Relaxed structures: R-3m Ba3Nb2O8(0001) on P-3m1 Pr2O3(0001)

3 cells of Ba3Nb2O8(0001) on 7 of Pr2O3(0001), with [1-100] along [5-4-10]; the film is strained by −1.3% and −1.3% in the plane and +1.1% along its normal. The learned potential PET-MAD placed the film on the substrate, for up to three pairs of terminations. DFT then relaxed up to 6 Å on each side of the interface, with the rest of the substrate held and the rest of the film rigid, and the same atoms of each slab alone.

The interface (27 Ba, 18 Nb, 135 O and 42 Pr atoms), relaxed in r2SCAN+rVV10:
222
Lattice="-1.9409 10.0852 0 -7.7636 -6.7234 0 0 0 53.76" pbc="T T F"
O -7.764 -4.485 7.324
O -5.823 -1.123 7.324
O -1.942 -1.123 7.324
O -7.764 2.239 7.324
O -3.883 2.239 7.324
O -5.823 5.6 7.324
O -1.942 5.6 7.324
Pr -7.766 -2.245 7.981
Pr -3.884 -2.245 7.981
Pr -5.825 1.116 7.981
Pr -1.943 1.116 7.981
Pr -7.766 4.478 7.981
Pr -3.884 4.478 7.981
Pr -1.943 7.84 7.981
O -7.761 -6.717 9.534
O -5.82 -3.355 9.534
O -7.761 0.006 9.534
O -3.879 0.006 9.534
O -5.82 3.368 9.534
O -1.938 3.368 9.534
O -3.879 6.73 9.534
Pr -7.766 -4.484 11.048
Pr -5.825 -1.122 11.048
Pr -1.943 -1.122 11.048
Pr -7.766 2.24 11.048
Pr -3.884 2.24 11.048
Pr -5.825 5.601 11.048
Pr -1.943 5.601 11.048
O -7.762 -2.24 11.731
O -3.88 -2.24 11.731
O -5.821 1.121 11.731
O -1.939 1.121 11.731
O -7.762 4.483 11.731
O -3.88 4.483 11.731
O -1.939 7.845 11.731
O -7.764 -4.482 13.522
O -5.823 -1.121 13.522
O -1.941 -1.121 13.522
O -7.764 2.241 13.522
O -3.882 2.241 13.522
O -5.823 5.603 13.522
O -1.941 5.603 13.522
Pr -7.764 -2.241 14.171
Pr -3.882 -2.241 14.171
Pr -5.823 1.121 14.171
Pr -1.941 1.121 14.171
Pr -7.764 4.482 14.171
Pr -3.882 4.482 14.171
Pr -1.941 7.844 14.171
O -5.823 -3.362 15.659
O -7.764 0 15.659
O -3.882 0 15.659
O 0 0 15.659
O -5.823 3.362 15.659
O -1.941 3.362 15.659
O -3.882 6.724 15.659
Pr -7.764 -4.482 17.146
Pr -5.823 -1.121 17.146
Pr -1.941 -1.121 17.146
Pr -7.764 2.241 17.146
Pr -3.882 2.241 17.146
Pr -5.823 5.603 17.146
Pr -1.941 5.603 17.146
O -7.764 -2.241 17.795
O -3.882 -2.241 17.795
O -5.823 1.121 17.795
O -1.941 1.121 17.795
O -7.764 4.482 17.795
O -3.882 4.482 17.795
O -1.941 7.844 17.795
O -5.793 -1.134 19.547
O -1.968 -1.14 19.547
O -5.826 5.635 19.547
O -7.766 -4.527 19.568
O -7.763 2.242 19.611
O -3.92 2.266 19.566
O -1.901 5.623 19.566
Pr -7.73 -2.262 20.186
Pr -5.837 1.093 20.239
Pr -1.978 1.101 20.187
Pr -7.731 4.483 20.24
Pr -3.88 4.523 20.188
Pr -1.957 7.871 20.24
Pr -3.882 -2.242 20.255
O -5.848 -3.534 21.721
O -7.673 -0.316 21.735
O -4.022 0.11 21.721
O -0.321 0.076 21.734
O -5.594 3.604 21.739
O -3.717 6.788 21.723
O -1.943 3.364 21.764
Pr -7.849 -4.581 23.115
Pr -3.925 2.365 23.123
Pr -1.814 5.579 23.121
Pr -5.857 -1.05 23.3
Pr -1.864 -1.126 23.303
Pr -5.866 5.54 23.311
O -3.883 -2.239 23.728
O -7.712 -2.355 24.006
O -2.063 1.134 24.003
O -3.809 4.583 24.012
O -5.71 1.144 24.23
O -7.846 4.572 24.229
O -1.981 7.732 24.231
Pr -7.767 2.244 25.047
Ba -6.608 -4.021 26.445
Ba -4.089 0.991 26.457
Ba -2.925 6.387 26.451
O -8.005 0.62 26.838
O -6.241 2.848 26.835
O -9.06 3.265 26.835
O -5.6 -1.366 27.04
O -2.278 -1.198 27.026
O -5.739 5.923 26.994
O -8.407 -2.205 27.304
O -1.621 1.649 27.309
O -3.602 3.941 27.341
Nb -7.26 -0.849 27.697
Nb -1.005 -0.019 27.691
Nb -5.36 4.243 27.691
O -6.491 -4.302 28.958
O -4.44 1.075 28.958
O -2.745 6.68 28.958
Ba -3.884 -2.268 29.116
Ba -7.773 2.244 29.343
Ba -1.934 3.358 29.28
O -7.197 -0.585 29.53
O -0.821 -0.212 29.524
O -5.668 4.23 29.519
Nb -6.473 -4.476 30.791
Nb -4.544 1.12 30.794
Nb -2.602 6.736 30.792
O -8.102 -3.872 31.435
O -5.145 -3.375 31.434
O -4.256 -0.583 31.429
O -9.027 1.108 31.434
O -6.161 1.731 31.435
O -3.204 2.228 31.434
O -8.138 3.899 31.429
O -2.315 5.02 31.429
O -4.22 7.334 31.435
Ba -7.125 -1.114 32.121
Ba -1.302 0.006 32.121
Ba -5.184 4.489 32.121
Ba -3.891 -2.233 33.56
Ba -7.773 2.249 33.56
Ba -1.95 3.369 33.56
O -6.758 -2.769 34.245
O -8.745 -0.614 34.248
O -2.922 0.507 34.248
O -4.817 2.834 34.245
O -6.804 4.989 34.248
O -2.877 8.437 34.245
O -7.824 -5.57 34.254
O -5.883 0.033 34.254
O -3.943 5.636 34.254
Nb -6.48 -4.477 34.89
Nb -4.539 1.126 34.89
Nb -2.598 6.729 34.89
O -3.894 -2.228 36.139
O -7.775 2.254 36.139
O -1.953 3.375 36.139
Ba -7.128 -1.119 36.437
Ba -1.305 0.001 36.437
Ba -5.187 4.483 36.437
O -6.479 -4.469 36.734
O -4.538 1.134 36.734
O -2.597 6.737 36.734
Nb -3.893 -2.235 37.983
Nb -7.774 2.247 37.983
Nb -1.952 3.368 37.983
O -8.38 -2.254 38.626
O -5.514 -1.631 38.626
O -2.558 -1.133 38.626
O -7.491 0.537 38.621
O -1.668 1.658 38.621
O -9.396 2.852 38.626
O -6.439 3.349 38.626
O -3.573 3.972 38.626
O -5.55 6.14 38.621
Ba -6.478 -4.476 39.313
Ba -4.537 1.127 39.313
Ba -2.596 6.73 39.313
Ba -7.126 -1.113 40.752
Ba -1.303 0.008 40.752
Ba -5.185 4.49 40.752
O -8.098 -3.976 41.44
O -5.237 -3.329 41.446
O -4.17 -0.528 41.437
O -9.118 1.153 41.446
O -6.157 1.627 41.44
O -3.296 2.274 41.446
O -8.052 3.954 41.437
O -2.23 5.075 41.437
O -4.216 7.23 41.44
Nb -3.893 -2.235 42.073
Nb -7.774 2.247 42.073
Nb -1.952 3.368 42.073
O -7.105 -1.092 43.295
O -1.282 0.029 43.295
O -5.164 4.511 43.295
Ba -6.486 -4.494 43.69
Ba -4.545 1.109 43.69
Ba -2.605 6.712 43.69
O -3.888 -2.216 43.925
O -7.77 2.267 43.925
O -1.947 3.387 43.925
Nb -7.122 -1.116 45.145
Nb -1.3 0.005 45.145
Nb -5.181 4.487 45.145
O -7.542 -5.909 45.797
O -7.189 -2.85 45.767
O -5.601 -0.306 45.797
O -8.592 -0.199 45.776
O -2.769 0.922 45.776
O -5.248 2.753 45.767
O -3.66 5.297 45.797
O -6.651 5.404 45.776
O -3.307 8.356 45.767
Ba -3.889 -2.244 46.377
Ba -7.77 2.239 46.377
Ba -1.948 3.359 46.377

The strained slab of R-3m Ba3Nb2O8(0001) alone (27 Ba, 18 Nb and 72 O atoms), relaxed in r2SCAN+rVV10:
117
Lattice="-1.9409 10.0852 0 -7.7636 -6.7234 0 0 0 33.6" pbc="T T F"
Ba -6.481 -4.443 6.882
Ba -4.531 1.158 6.876
Ba -2.593 6.766 6.878
O -8.62 -1.921 7.369
O -2.793 -0.805 7.354
O -7.064 0.616 7.394
O -1.25 1.738 7.414
O -6.684 3.686 7.368
O -5.124 6.222 7.406
O -5.646 -2.027 7.548
O -9.526 2.46 7.546
O -3.708 3.578 7.531
Nb -7.142 -1.09 8.085
Nb -1.323 0.024 8.087
Nb -5.201 4.51 8.082
O -6.592 -4.495 9.321
O -4.649 1.11 9.318
O -2.708 6.711 9.319
Ba -3.807 -2.222 9.562
Ba -7.69 2.252 9.561
Ba -1.88 3.382 9.561
O -7.331 -1.046 9.926
O -1.528 0.036 9.927
O -5.378 4.532 9.925
Nb -6.481 -4.479 11.168
Nb -4.54 1.124 11.167
Nb -2.599 6.727 11.167
O -8.103 -3.872 11.799
O -5.146 -3.375 11.798
O -4.257 -0.583 11.793
O -9.028 1.107 11.798
O -6.162 1.731 11.799
O -3.205 2.228 11.798
O -8.139 3.899 11.793
O -2.316 5.019 11.793
O -4.221 7.334 11.799
Ba -7.126 -1.114 12.485
Ba -1.303 0.006 12.485
Ba -5.185 4.489 12.485
Ba -3.892 -2.234 13.924
Ba -7.774 2.249 13.924
Ba -1.951 3.369 13.924
O -7.825 -5.57 14.618
O -6.759 -2.769 14.609
O -8.745 -0.614 14.612
O -5.884 0.033 14.618
O -2.923 0.506 14.612
O -4.818 2.834 14.609
O -6.804 4.989 14.612
O -3.943 5.636 14.618
O -2.877 8.437 14.609
Nb -6.481 -4.477 15.254
Nb -4.54 1.126 15.254
Nb -2.599 6.729 15.254
O -3.894 -2.228 16.503
O -7.776 2.254 16.503
O -1.953 3.375 16.503
Ba -7.129 -1.12 16.8
Ba -1.306 0.001 16.8
Ba -5.188 4.483 16.8
O -6.479 -4.469 17.098
O -4.539 1.133 17.098
O -2.598 6.736 17.098
Nb -3.893 -2.236 18.347
Nb -7.775 2.247 18.347
Nb -1.952 3.367 18.347
O -8.381 -2.254 18.99
O -5.515 -1.631 18.99
O -2.558 -1.134 18.99
O -7.492 0.537 18.985
O -1.669 1.658 18.985
O -9.396 2.852 18.99
O -6.44 3.349 18.99
O -3.574 3.972 18.99
O -5.551 6.14 18.985
Ba -6.479 -4.476 19.677
Ba -4.538 1.127 19.677
Ba -2.597 6.73 19.677
Ba -7.127 -1.113 21.116
Ba -1.304 0.007 21.116
Ba -5.186 4.49 21.116
O -8.098 -3.976 21.804
O -5.237 -3.329 21.809
O -4.171 -0.528 21.801
O -9.119 1.153 21.809
O -6.157 1.627 21.804
O -3.296 2.274 21.809
O -8.053 3.954 21.801
O -2.23 5.075 21.801
O -4.216 7.23 21.804
Nb -3.893 -2.235 22.437
Nb -7.775 2.247 22.437
Nb -1.952 3.368 22.437
O -7.105 -1.092 23.659
O -1.283 0.029 23.659
O -5.164 4.511 23.659
Ba -6.487 -4.494 24.054
Ba -4.546 1.109 24.054
Ba -2.605 6.712 24.054
O -3.889 -2.216 24.288
O -7.77 2.266 24.288
O -1.948 3.387 24.288
Nb -7.123 -1.116 25.509
Nb -1.3 0.004 25.509
Nb -5.182 4.487 25.509
O -7.189 -2.85 26.13
O -8.593 -0.199 26.139
O -2.77 0.922 26.139
O -5.248 2.753 26.13
O -6.652 5.404 26.139
O -3.307 8.355 26.13
O -7.543 -5.909 26.161
O -5.602 -0.306 26.161
O -3.661 5.297 26.161
Ba -3.889 -2.244 26.741
Ba -7.771 2.238 26.741
Ba -1.948 3.359 26.741
